Relaxed structures: amorphous SiO2/HfO2 with an oxide layer of 75% Tb and 25% W

Each slab has the added oxide between SiO2 below and HfO2 above. Learned potentials melted, quenched and relaxed it. DFT then relaxed only its middle, for up to 12 steps.

A slab (Hf24O111Si24Tb6W2), relaxed in r2SCAN:
167
Lattice="10.5 0 0 0 10.5 0 0 0 30" pbc="T T F"
O 7.251 0.693 5.473
O 0.292 7.362 5.504
O 4.544 0.043 5.557
O 1.915 9.595 5.628
O 9.718 9.804 5.589
O 3.735 7.748 5.698
O 5.562 2.706 5.947
O 0.119 4.393 5.921
Si 5.759 1.071 6.11
Si 0.486 8.895 6.073
Si 3.477 9.357 6.079
Si 8.717 0.44 6.205
O 9.642 1.796 6.203
O 4.323 5.068 6.203
Si 0.344 5.976 6.4
Si 3.5 6.407 6.66
Si 5.507 4.121 6.819
Si 10.071 3.192 6.915
O 1.92 6.02 6.878
O 6.832 5.11 6.95
O 9.479 6.137 7.33
O 5.866 0.78 7.706
O 8.721 3.647 7.68
O 0.529 8.757 7.707
O 3.595 9.379 7.707
O 8.28 10.356 7.676
Si 8.234 5.179 7.817
O 0.654 3.058 8.132
O 4.152 6.838 8.087
O 6.113 8.684 8.093
O 5.189 3.599 8.326
Si 6.819 10.139 8.359
Si 4.563 8.34 8.511
O 0.574 0.648 8.703
Si 0.458 9.596 9.079
O 8.128 5.75 9.291
Si 0.353 2.081 9.424
Si 5.634 4.071 9.828
O 9.319 2.013 9.95
O 4.42 8.753 10.047
O 9.583 9.516 10.017
O 6.722 10.171 9.998
O 5.79 5.702 10.105
O 1.476 8.791 10.076
O 7.041 3.347 10.165
O 10.354 6.634 10.428
Si 9.027 5.758 10.63
O 1.337 2.295 10.735
Si 8.418 2.944 10.95
O 4.531 3.642 10.941
Si 5.645 9.358 10.931
O 9.407 4.259 11.045
Si 0.979 7.606 11.11
Si 6.319 6.402 11.487
Si 9.655 9.721 11.622
O 7.937 6.28 11.725
O 2.178 6.834 11.745
O 6.13 7.994 11.675
O 0.132 0.435 12.046
O 5.034 10.412 11.977
Si 1.24 1.558 12.188
O 0.035 8.411 12.253
O 8.111 2.362 12.384
Si 4.636 4.124 12.489
O 8.363 9.692 12.531
O 5.448 5.57 12.606
O 2.674 0.904 12.683
Si 3.899 10.344 13.127
O 3.218 4.368 13.223
O 5.276 2.966 13.407
O 0.841 2.506 13.483
O 3.582 8.819 13.548
Tb 2.905 6.574 13.72
Tb 9 8.428 14.133
Tb 7.249 2.546 14.338
O 4.464 0.512 14.499
O 7.698 6.726 14.456
Tb 3.332 2.489 14.61
O 0.697 6.373 14.643
O 8.672 4.237 14.736
Si 0.261 2.287 15.036
O 9.33 1.582 15.235
O 4.579 6.746 15.191
O 7.295 9.437 15.364
Tb 4.936 8.878 15.529
O 1.475 1.317 15.621
O 6.394 4.36 15.591
W 7.879 5.513 15.701
O 0.437 3.694 15.826
O 2.696 4.981 15.827
O 10.047 9.441 15.806
W 0.983 5.524 16.199
O 4.321 2.984 16.424
O 3.03 9.164 16.391
Hf 8.346 0.108 16.483
O 6.931 1.611 16.544
Hf 4.708 5.189 16.504
Hf 1.353 10.007 16.545
O 9.463 5.957 16.713
O 6.653 6.403 16.945
O 1.521 7.017 17.083
Hf 5.468 2.074 17.819
O 4.202 6.481 18.058
O 4.764 0.304 18.28
O 5.295 4.346 18.315
O 0.932 4.957 18.319
O 8.097 10.088 18.302
O 0.978 10.345 18.373
O 8.005 4.821 18.657
Hf 9.661 6.069 18.935
Hf 6.338 6.355 18.961
Hf 2.442 6.59 18.996
O 8.189 7.358 19.384
O 3.195 2.694 19.469
O 0.543 7.477 19.527
O 5.846 8.211 19.551
O 6.269 2.571 19.738
O 2.967 8.299 19.749
O 9.612 2.487 19.765
Tb 1.099 3.363 20.012
Hf 4.505 9.719 19.956
Hf 7.847 9.278 20.06
Hf 1.097 9.391 20.107
Hf 8.072 3.521 20.178
Hf 4.558 3.826 20.174
O 2.877 5.212 20.471
O 9.757 5.03 20.612
O 6.203 5.234 20.649
O 9.715 10.023 20.622
O 2.718 0.07 20.673
O 6.298 10.447 20.676
O 1.018 3.938 22.263
O 4.517 3.936 22.261
O 8.014 3.939 22.264
O 1.019 9.189 22.26
O 4.516 9.185 22.262
O 8.015 9.188 22.259
O 1.018 1.215 22.456
O 4.516 1.212 22.456
O 8.016 1.214 22.455
O 1.016 6.464 22.454
O 4.516 6.461 22.456
O 8.016 6.463 22.455
Hf 2.766 0.098 22.747
Hf 6.266 0.098 22.746
Hf 9.766 0.101 22.743
Hf 2.765 5.347 22.744
Hf 6.265 5.347 22.747
Hf 9.765 5.349 22.747
Hf 1.018 2.684 23.847
Hf 4.517 2.683 23.845
Hf 8.017 2.683 23.847
Hf 1.017 7.934 23.843
Hf 4.517 7.931 23.845
Hf 8.017 7.934 23.843
O 2.767 3.975 24.218
O 6.264 3.974 24.219
O 9.766 3.977 24.22
O 2.766 9.224 24.219
O 6.267 9.225 24.218
O 9.765 9.227 24.213
O 2.767 1.534 24.274
O 6.267 1.534 24.273
O 9.766 1.536 24.271
O 2.765 6.783 24.27
O 6.266 6.784 24.272
O 9.766 6.787 24.271

A slab (Hf24O111Si24Tb6W2), relaxed in r2SCAN:
167
Lattice="10.5 0 0 0 10.5 0 0 0 29" pbc="T T F"
O 6.674 5.241 5.043
O 9.338 4.465 5.183
O 5.724 2.921 5.287
O 8.583 6.984 5.272
O 5.652 0.36 5.416
O 3.814 4.537 5.497
O 0.122 8.522 5.514
O 7.84 9.416 5.51
O 0.932 2.723 5.559
Si 5.435 4.437 5.741
Si 8.158 5.497 5.672
O 5.369 8.294 5.662
O 1.144 0.239 5.757
O 3.397 1.702 5.85
O 3.029 6.829 5.879
Si 9.041 8.372 5.928
Si 5.002 1.686 6.032
Si 0.051 3.935 6.137
Si 6.322 9.556 6.076
Si 1.845 1.586 6.259
O 1.177 5.092 6.359
O 2.973 9.179 6.404
Si 1.333 9.261 6.361
Si 2.759 5.348 6.46
Si 4.019 7.942 6.494
O 5.596 4.886 7.303
O 8.157 5.403 7.3
O 9.838 3.473 7.532
O 8.956 8.503 7.55
O 5.412 1.902 7.578
O 6.14 9.698 7.694
O 1.737 1.59 7.879
O 4.577 7.365 7.931
O 0.969 8.95 7.917
O 3.217 5.222 8.043
Si 8.679 4.283 8.35
Si 4.744 5.787 8.356
O 9.903 0.354 8.612
Si 9.995 9.21 8.563
O 7.448 3.324 8.808
Si 0.609 1.374 9.029
Si 6.375 2.099 8.992
O 7.062 0.684 9.289
Si 6.106 9.847 9.264
O 9.121 5.203 9.59
O 4.582 9.805 9.727
O 10.495 2.697 9.781
O 5.33 5.721 9.833
O 9.917 8.592 10.04
O 1.608 0.815 10.22
O 6.995 8.884 10.288
O 5.803 2.24 10.608
O 1.821 7.609 10.742
O 3.061 3.102 11.19
Si 8.881 5.411 11.168
Si 0.313 7.846 11.191
Si 9.919 2.595 11.323
Tb 3.192 9.211 11.296
O 9.082 1.271 11.442
Si 2.088 1.813 11.441
Si 5.728 5.988 11.378
O 7.333 5.795 11.553
O 9.897 6.56 11.678
O 9.232 3.975 11.837
O 5.387 7.573 11.804
Si 6.427 8.876 11.8
O 5.543 10.265 12.043
Si 5.905 1.44 12.076
O 0.776 2.382 12.237
O 4.829 4.952 12.23
O 2.837 0.703 12.309
Si 3.881 3.657 12.521
O 0.42 8.881 12.466
O 4.813 2.329 12.962
O 7.588 8.829 12.967
O 7.12 1.347 13.142
Tb 9.348 10.486 13.111
O 3.101 8.783 13.579
O 2.884 3.803 13.751
O 0.813 0.275 14.43
Tb 3.109 1.093 14.429
O 6.144 7.265 14.43
Hf 1.274 8.531 14.422
O 9.534 8.424 14.626
O 1.394 6.683 14.932
W 7.778 7.937 14.867
O 5.007 0.166 15.049
O 8.79 0.722 15.149
Hf 6.815 1.181 15.218
Tb 1.333 4.492 15.288
Tb 4.493 8.57 15.292
O 6.83 2.954 15.804
O 10.057 3.176 15.753
O 2.147 2.398 15.874
Hf 0.116 1.366 15.99
O 8.148 6.557 16.043
O 7.208 9.172 16.005
O 2.367 9.37 16.044
O 6.822 0.862 17.461
O 1.508 4.408 17.529
O 4.328 8.518 17.543
Tb 8.052 3.028 17.574
O 4.223 4.157 17.562
O 1.391 1.019 17.71
O 9.378 0.96 17.703
O 4.026 1.091 17.741
O 9.442 8.085 17.738
O 9.451 4.97 17.755
Hf 2.761 2.831 17.871
Hf 2.855 9.957 17.921
W 8.319 6.418 17.966
Hf 7.976 9.816 18.12
O 6.922 5.272 18.213
O 7.017 7.829 18.315
Hf 5.468 1.178 19.194
O 6.532 2.873 19.197
Hf 0.409 4.531 19.219
Hf 5.202 4.485 19.181
O 1.365 9.583 19.234
Hf 0.127 1.151 19.323
Hf 5.251 8.213 19.285
O 1.168 6.391 19.419
Hf 0.171 8.04 19.391
O 1.447 2.799 19.515
O 6.558 9.943 19.53
O 9.424 2.87 19.635
O 4.483 6.381 19.693
O 9.011 6.518 19.735
O 4.011 9.851 19.741
O 4.04 2.808 19.755
O 9.287 9.886 19.751
O 5.208 1.109 21.402
O 10.459 1.117 21.406
O 5.202 4.612 21.397
O 10.453 4.626 21.403
O 5.209 8.107 21.405
O 10.461 8.131 21.414
O 2.678 1.115 21.598
O 7.928 1.116 21.602
O 2.672 4.615 21.59
O 7.925 4.621 21.596
O 2.679 8.118 21.601
O 7.931 8.12 21.609
Hf 3.789 2.866 21.879
Hf 9.038 2.87 21.883
Hf 3.793 6.364 21.88
Hf 9.043 6.37 21.893
Hf 3.794 9.866 21.885
Hf 9.047 9.87 21.897
Hf 1.205 1.119 22.991
Hf 6.454 1.113 22.99
Hf 1.205 4.619 22.986
Hf 6.45 4.614 22.985
Hf 1.21 8.12 22.996
Hf 6.456 8.113 22.993
O 2.348 2.869 23.408
O 5.153 2.865 23.355
O 7.595 2.867 23.408
O 10.404 2.878 23.357
O 2.355 6.365 23.407
O 5.157 6.358 23.358
O 7.6 6.363 23.417
O 10.412 6.374 23.366
O 2.354 9.87 23.414
O 5.159 9.862 23.363
O 7.6 9.867 23.419
O 10.41 9.878 23.377

A slab (Hf24O111Si24Tb6W2), relaxed in r2SCAN:
167
Lattice="10.5 0 0 0 10.5 0 0 0 29" pbc="T T F"
O 9.456 5.36 5.041
O 4.896 7.964 5.036
O 6.75 5.894 5.062
O 4.37 0.25 5.337
O 0.571 7.324 5.337
O 1.628 4.806 5.423
O 2.514 9.02 5.438
O 4.18 5.397 5.495
Si 5.356 6.507 5.656
O 6.089 2.103 5.803
O 3.513 2.834 5.782
Si 0.357 5.767 5.776
Si 4.083 9.208 5.761
O 0.042 10.028 5.791
Si 8.049 5.33 5.867
Si 1.043 8.726 5.997
Si 3.06 4.377 6.096
Si 4.574 1.642 6.155
O 7.927 3.803 6.376
O 8.487 1.21 6.573
Si 7.349 2.369 6.784
Si 9.803 0.37 6.995
O 8.207 6.273 7.188
O 5.62 6.753 7.238
O 4.476 9.098 7.342
O 0.142 5.611 7.397
O 1.114 8.47 7.59
O 0.369 1.413 7.699
O 2.906 4.525 7.719
O 4.504 1.344 7.76
O 9.441 9.755 8.124
Si 4.758 7.742 8.176
O 6.78 2.412 8.32
Si 9.351 6.058 8.302
O 3.315 7.041 8.342
Si 0.017 8.71 8.747
Si 2.693 5.682 8.866
Si 5.503 1.673 8.999
O 9.561 7.444 9.039
Si 0.985 1.868 9.207
O 9.035 4.849 9.354
O 2.104 3.034 9.634
O 5.431 7.819 9.628
O 1.359 5.993 9.749
O 5.946 0.42 9.906
O 1.824 0.645 9.883
O 10.126 2.424 9.871
O 3.776 5.089 9.904
O 4.738 2.662 10.012
O 0.743 8.956 10.143
Si 3.479 3.566 10.336
Si 9.479 3.772 10.512
O 3.374 8.977 10.625
Si 1.974 9.781 10.749
Si 4.711 8.144 11.053
Si 0.711 5.989 11.295
Si 6.218 0.198 11.514
O 8.29 3.246 11.478
O 0.099 4.481 11.452
O 7.855 0.245 11.709
O 10.132 7.075 11.683
O 5.801 9.1 11.794
O 4.424 6.79 11.933
O 3.502 3.937 11.961
O 1.97 6.104 12.318
O 1.826 9.981 12.329
O 5.382 1.172 12.447
O 7.827 5.502 12.549
Si 3.472 5.574 12.538
Tb 8.352 7.599 12.744
O 10.368 1.052 12.855
Si 8.769 0.648 13.019
W 7.864 3.867 13.284
Si 1.257 0.476 13.479
O 8.134 1.94 13.729
Tb 4.375 2.623 13.72
O 6.193 3.842 13.809
O 8.795 9.727 13.81
O 2.437 1.489 13.93
O 3.731 5.214 14.079
O 6.333 7.743 14.057
O 9.297 6.981 14.6
O 8.813 4.305 14.761
O 1.111 10.153 14.895
O 5.214 10.099 15.093
W 5.932 8.544 15.543
Tb 9.914 8.871 15.504
O 0.976 4.512 15.827
Tb 3.144 0.299 15.885
O 4.317 2.227 15.918
Hf 9.866 5.584 15.961
Tb 2.729 5.793 15.956
O 0.953 7.221 16.203
O 4.48 7.602 16.158
O 7.69 8.505 16.182
O 3.004 4.204 17.576
O 9.35 4.205 17.595
O 2.645 1.457 17.728
Tb 0.884 2.967 17.668
O 2.713 9.308 17.681
O 9.536 1.559 17.807
O 6.234 4.023 17.774
O 9.49 6.709 17.773
O 9.802 9.233 17.759
O 5.965 9.293 17.758
O 6.289 1.505 17.865
Hf 4.548 2.789 17.884
O 6.194 6.824 18.04
O 2.733 6.755 18.064
Hf 7.889 2.794 18.24
Hf 1.008 8.017 18.199
Hf 7.865 8.088 18.231
Hf 4.409 8.045 18.335
Hf 9.744 0.242 19.337
O 0.92 4.35 19.345
Hf 2.627 0.241 19.38
Hf 6.116 0.192 19.37
Hf 2.771 5.254 19.433
Hf 6.174 5.336 19.406
Hf 9.619 5.404 19.404
O 7.912 9.597 19.517
O 4.47 4.196 19.613
O 0.972 9.534 19.59
O 4.411 1.553 19.706
O 7.933 4.226 19.716
O 4.359 9.52 19.705
O 0.917 1.552 19.788
O 0.787 6.828 19.813
O 7.933 1.568 19.865
O 4.439 6.73 19.898
O 7.986 6.797 19.866
O 2.668 0.402 21.503
O 6.178 0.402 21.504
O 9.669 0.401 21.507
O 9.669 5.65 21.507
O 2.668 5.653 21.503
O 6.175 5.653 21.505
O 2.668 2.926 21.696
O 6.17 2.927 21.697
O 9.668 2.925 21.703
O 2.67 8.177 21.695
O 6.173 8.177 21.699
O 9.671 8.176 21.701
Hf 0.918 1.811 21.989
Hf 4.42 1.813 21.987
Hf 7.919 1.81 21.992
Hf 0.919 7.062 21.988
Hf 4.421 7.063 21.987
Hf 7.921 7.06 21.991
Hf 2.669 4.397 23.085
Hf 6.17 4.397 23.087
Hf 9.669 4.396 23.09
Hf 2.672 9.647 23.085
Hf 6.174 9.647 23.087
Hf 9.672 9.646 23.09
O 0.92 0.439 23.462
O 4.421 0.439 23.455
O 7.92 0.437 23.466
O 0.92 3.248 23.514
O 4.418 3.249 23.511
O 7.917 3.246 23.517
O 0.918 5.689 23.461
O 4.419 5.689 23.457
O 7.919 5.687 23.464
O 0.923 8.498 23.513
O 4.421 8.499 23.512
O 7.921 8.496 23.516

A slab (Hf24O111Si24Tb6W2), relaxed in r2SCAN:
167
Lattice="10.5 0 0 0 10.5 0 0 0 30" pbc="T T F"
O 3.771 7.743 5.443
O 9.585 5.311 5.547
O 9.933 0.17 5.722
O 9.465 2.635 5.67
O 1.26 6.575 5.721
O 5.697 9.625 5.724
O 1.648 9.165 5.821
O 7.476 1.032 6.084
Si 2.315 7.725 6.14
O 9.752 8.157 6.1
O 6.062 6.858 6.215
Si 5.131 8.196 6.23
Si 10.224 6.617 6.285
Si 9.016 1.282 6.438
O 4.958 1.707 6.421
Si 0.182 9.459 6.437
Si 6.038 0.501 6.547
Si 9.757 3.975 6.475
O 5.662 4.224 6.789
O 0.708 3.971 7.192
Si 4.71 3.021 7.359
O 3.136 3.356 7.387
Si 5.891 5.716 7.389
O 8.655 4.036 7.664
O 2.402 7.455 7.75
O 4.741 8.423 7.801
O 9.818 6.382 7.857
O 0.458 9.829 8.013
O 6.136 0.165 8.107
O 9.345 1.273 8.058
Si 1.774 3.389 8.257
O 4.539 5.926 8.28
O 7.151 5.95 8.378
Si 8.667 5.42 8.498
Si 3.788 7.325 8.557
O 1.317 1.88 8.688
Si 0.189 0.711 8.847
O 5.104 2.772 8.903
Si 5.731 1.151 9.375
O 1.738 4.384 9.516
O 8.901 5.811 10.092
O 3.513 7.545 10.11
O 8.222 8.587 10.137
O 4.411 0.72 10.245
O 7.058 0.765 10.316
O 10.482 0.482 10.448
O 0.298 7.619 10.507
Si 9.239 7.331 10.675
Si 1.829 3.765 10.983
Si 7.483 9.79 11.003
O 3.195 2.927 11.084
O 0.594 2.816 11.397
Si 3.646 1.417 11.477
O 6.041 9.318 11.566
Si 0.646 1.223 11.743
Tb 2.095 7.517 11.66
O 2.212 0.667 11.828
O 1.852 5.021 12.007
O 8.943 7.413 12.318
O 8.531 10.021 12.266
O 4.51 1.497 12.825
O 5.51 7.183 12.893
Si 5.26 8.803 12.882
O 3.635 9.054 12.89
Si 9.392 8.814 13.03
O 0.535 8.9 12.988
O 0.173 1.087 13.281
O 4.148 4.373 13.38
Si 2.615 4.911 13.463
O 2.864 6.474 13.724
Tb 2.03 10.011 14.108
Hf 5.305 2.687 14.201
O 5.988 9.363 14.221
O 8.949 4.536 14.266
Hf 4.966 6.128 14.352
O 7.016 1.606 14.523
O 1.835 3.971 14.486
O 6.303 4.467 14.451
Tb 9.24 2.287 14.586
O 8.931 8.933 14.59
Hf 7.355 10.22 15.41
O 3.937 2.744 15.561
W 7.843 5.03 15.568
O 6.602 6.54 15.66
O 1.638 8.466 15.699
O 4.144 7.351 15.807
O 2.064 0.962 15.965
W 2.021 2.805 16.044
O 0.231 2.926 16.023
O 8.971 0.843 16.181
Tb 9.994 8.06 16.521
O 7.754 3.627 16.584
Si 2.756 7.684 16.634
O 8.983 6.031 16.67
O 5.748 10.338 16.763
O 2.155 6.259 17.138
O 8.06 9.185 17.085
Tb 5.776 7.941 17.258
O 2.313 3.3 17.722
O 3.228 8.821 17.759
O 0.187 9.555 18.015
Hf 9.117 0.35 18.162
Si 5.663 0.375 18.302
Tb 2.077 0.27 18.365
O 0.192 1.532 18.528
O 10.447 7.136 18.532
O 4.247 1.129 18.576
O 7.088 1.195 18.585
O 4.31 6.781 18.628
O 7.302 7.09 18.588
Hf 8.92 5.751 18.833
Hf 2.881 5.356 18.858
O 4.466 4.162 19.033
O 10.335 4.377 18.994
O 5.719 9.467 19.216
O 7.535 4.474 19.566
O 8.903 9.563 19.885
Hf 0.48 2.858 20.046
Hf 3.745 8.129 19.99
Hf 0.164 8.438 19.964
Hf 3.787 2.684 20.069
Hf 7.299 2.676 20.121
O 1.993 9.318 20.052
Hf 7.278 8.243 20.161
O 2.199 4.031 20.299
O 2.105 1.509 20.435
O 2.32 6.756 20.386
O 9.088 1.937 20.541
O 9.001 6.969 20.595
O 5.572 1.865 20.673
O 5.556 7.34 20.728
O 0.323 2.903 22.217
O 3.828 2.902 22.211
O 7.327 2.903 22.214
O 0.328 8.153 22.227
O 3.829 8.154 22.228
O 7.331 8.157 22.229
O 0.327 0.376 22.415
O 3.827 0.374 22.414
O 7.327 0.375 22.422
O 0.329 5.628 22.415
O 3.829 5.628 22.411
O 7.328 5.63 22.416
Hf 2.077 1.492 22.698
Hf 5.577 1.49 22.699
Hf 9.076 1.493 22.703
Hf 2.079 6.745 22.708
Hf 5.578 6.745 22.708
Hf 9.079 6.746 22.709
Hf 0.327 4.156 23.802
Hf 3.827 4.155 23.796
Hf 7.326 4.155 23.8
Hf 0.327 9.41 23.81
Hf 3.827 9.409 23.811
Hf 7.327 9.407 23.814
O 2.077 0.059 24.232
O 5.574 0.056 24.235
O 9.078 0.058 24.236
O 2.078 2.863 24.167
O 5.576 2.861 24.168
O 9.074 2.863 24.175
O 2.079 5.303 24.229
O 5.575 5.302 24.229
O 9.077 5.303 24.229
O 2.077 8.116 24.181
O 5.579 8.113 24.183
O 9.08 8.115 24.185

A slab (Hf24O111Si24Tb6W2), relaxed in r2SCAN:
167
Lattice="10.5 0 0 0 10.5 0 0 0 30" pbc="T T F"
O 0.125 0.099 5.367
O 0.422 7.996 5.424
O 2.744 9.601 5.574
O 8.546 9.056 5.67
O 8.246 1.367 5.791
Si 1.164 9.407 5.832
O 8.871 6.288 5.934
O 7.656 3.997 5.975
Si 9.131 0.048 6.073
Si 9.46 7.758 6.154
O 4.395 0.877 6.523
O 6.388 6.367 6.511
O 4.925 8.612 6.588
Si 7.702 5.45 6.71
Si 7.792 2.586 6.781
Si 3.871 9.848 6.758
O 3.899 6.18 7.231
O 3.931 3.467 7.335
Si 5.206 7.167 7.271
O 6.352 2.299 7.434
O 1.158 9.436 7.444
Si 4.771 2.083 7.567
O 9.299 10.493 7.703
O 9.624 7.905 7.79
O 8.867 2.793 7.992
Si 3.706 4.853 8.167
O 7.91 5.144 8.315
Si 10.282 9.322 8.25
O 3.472 9.816 8.346
O 5.641 7.363 8.836
O 2.251 5.004 8.865
O 4.45 1.598 9.08
Si 8.786 3.986 9.103
O 4.858 4.972 9.37
O 10.202 4.675 9.462
Si 3.694 0.254 9.643
O 10.268 9.35 9.879
Si 1.208 4.535 9.997
Si 5.16 6.425 10.059
O 2.223 0.587 10.247
O 1.46 3.018 10.42
O 8.111 3.377 10.397
O 7.843 10.372 10.392
O 4.553 10.01 10.744
O 3.771 6.861 10.764
Si 9.35 10.287 10.868
O 10.24 1.126 11.06
Si 1.298 1.577 11.099
O 6.295 6.756 11.24
O 1.513 5.486 11.273
Tb 6.333 9.509 11.613
Si 7.774 3.674 11.934
O 6.138 3.768 11.938
Si 2.877 6.089 11.882
O 8.263 5.241 12.253
O 9.133 9.737 12.471
O 1.748 1.662 12.639
O 3.792 4.917 12.56
Si 7.094 6.274 12.605
O 8.439 2.668 12.947
O 2.429 7.161 12.988
Si 5.178 4.286 13.148
O 7.677 7.703 13.213
O 6.192 0.329 13.27
O 6.083 5.604 13.695
Si 8.878 8.736 13.738
Si 1.775 1.446 14.24
O 4.928 3.106 14.156
O 10.341 8.184 14.165
O 4.634 7.873 14.299
Si 3.103 7.475 14.42
O 0.605 0.227 14.527
Tb 8.864 1.31 14.484
O 3.211 0.952 14.704
Hf 5.229 1.148 14.687
O 1.122 2.705 15.002
O 8.312 9.592 14.999
O 2.28 8.748 15.1
Si 0.73 9.197 15.107
O 2.706 6.334 15.499
O 6.998 1.833 15.561
O 8.272 6.97 15.85
Tb 6.166 7.902 15.798
O 8.496 4.152 16.039
O 5.417 10.051 16.057
Tb 1.858 4.398 16.181
O 3.915 3.762 16.555
O 0.314 9.055 16.66
O 9.433 1.386 16.843
W 8.888 5.676 16.882
O 0.179 5.887 16.951
O 5.311 6.272 17.069
Hf 7.616 2.56 17.278
Tb 2.085 7.644 17.41
Tb 8.871 9.689 17.614
W 4.646 4.745 17.823
O 6.248 3.812 17.922
O 6.878 8.656 18.015
Hf 5.187 10.123 18.021
O 3.888 1.058 18.243
O 1.464 3.444 18.159
O 2.861 5.647 18.18
O 7.034 0.875 18.279
Hf 0.121 2.066 18.424
O 7.975 5.936 18.382
O 3.853 8.633 18.382
O 9.055 3.455 18.535
O 9.316 8.075 19.115
O 1.419 0.718 19.333
O 9.281 0.548 19.503
O 4.193 4.062 19.474
O 1.603 7.712 19.511
Hf 7.284 7.548 19.783
Hf 2.198 4.335 19.961
O 5.43 7.104 20.037
O 5.385 0.166 20.127
Hf 3.428 0.863 20.147
O 0.29 5.369 20.242
Hf 7.287 0.698 20.335
Hf 3.568 7.729 20.348
O 0.108 2.734 20.454
Hf 9.149 4.196 20.465
Hf 10.454 7.456 20.574
O 8.243 6.066 20.937
O 7.654 9.309 20.927
Hf 0.229 0.595 20.963
O 2.688 2.525 20.96
O 7.848 2.522 20.984
O 2.792 5.972 21.007
O 2.97 9.564 20.995
O 0.276 9.268 21.306
O 4.068 0.711 22.612
O 9.32 0.713 22.623
O 4.068 4.218 22.617
O 9.319 4.215 22.625
O 4.067 7.711 22.614
O 9.32 7.71 22.624
O 1.541 0.711 22.81
O 6.792 0.712 22.814
O 1.538 4.215 22.804
O 6.793 4.213 22.814
O 1.538 7.709 22.81
O 6.792 7.713 22.816
Hf 2.657 2.464 23.092
Hf 7.91 2.462 23.104
Hf 2.658 5.962 23.096
Hf 7.91 5.964 23.108
Hf 2.656 9.46 23.094
Hf 7.908 9.463 23.106
Hf 0.075 0.711 24.205
Hf 5.318 0.711 24.198
Hf 0.076 4.212 24.205
Hf 5.322 4.213 24.201
Hf 0.073 7.71 24.208
Hf 5.317 7.712 24.202
O 1.222 2.465 24.621
O 4.025 2.463 24.566
O 6.466 2.462 24.625
O 9.28 2.462 24.578
O 1.222 5.957 24.628
O 4.024 5.971 24.575
O 6.465 5.961 24.63
O 9.277 5.968 24.584
O 1.223 9.459 24.627
O 4.025 9.464 24.567
O 6.466 9.463 24.63
O 9.281 9.464 24.577
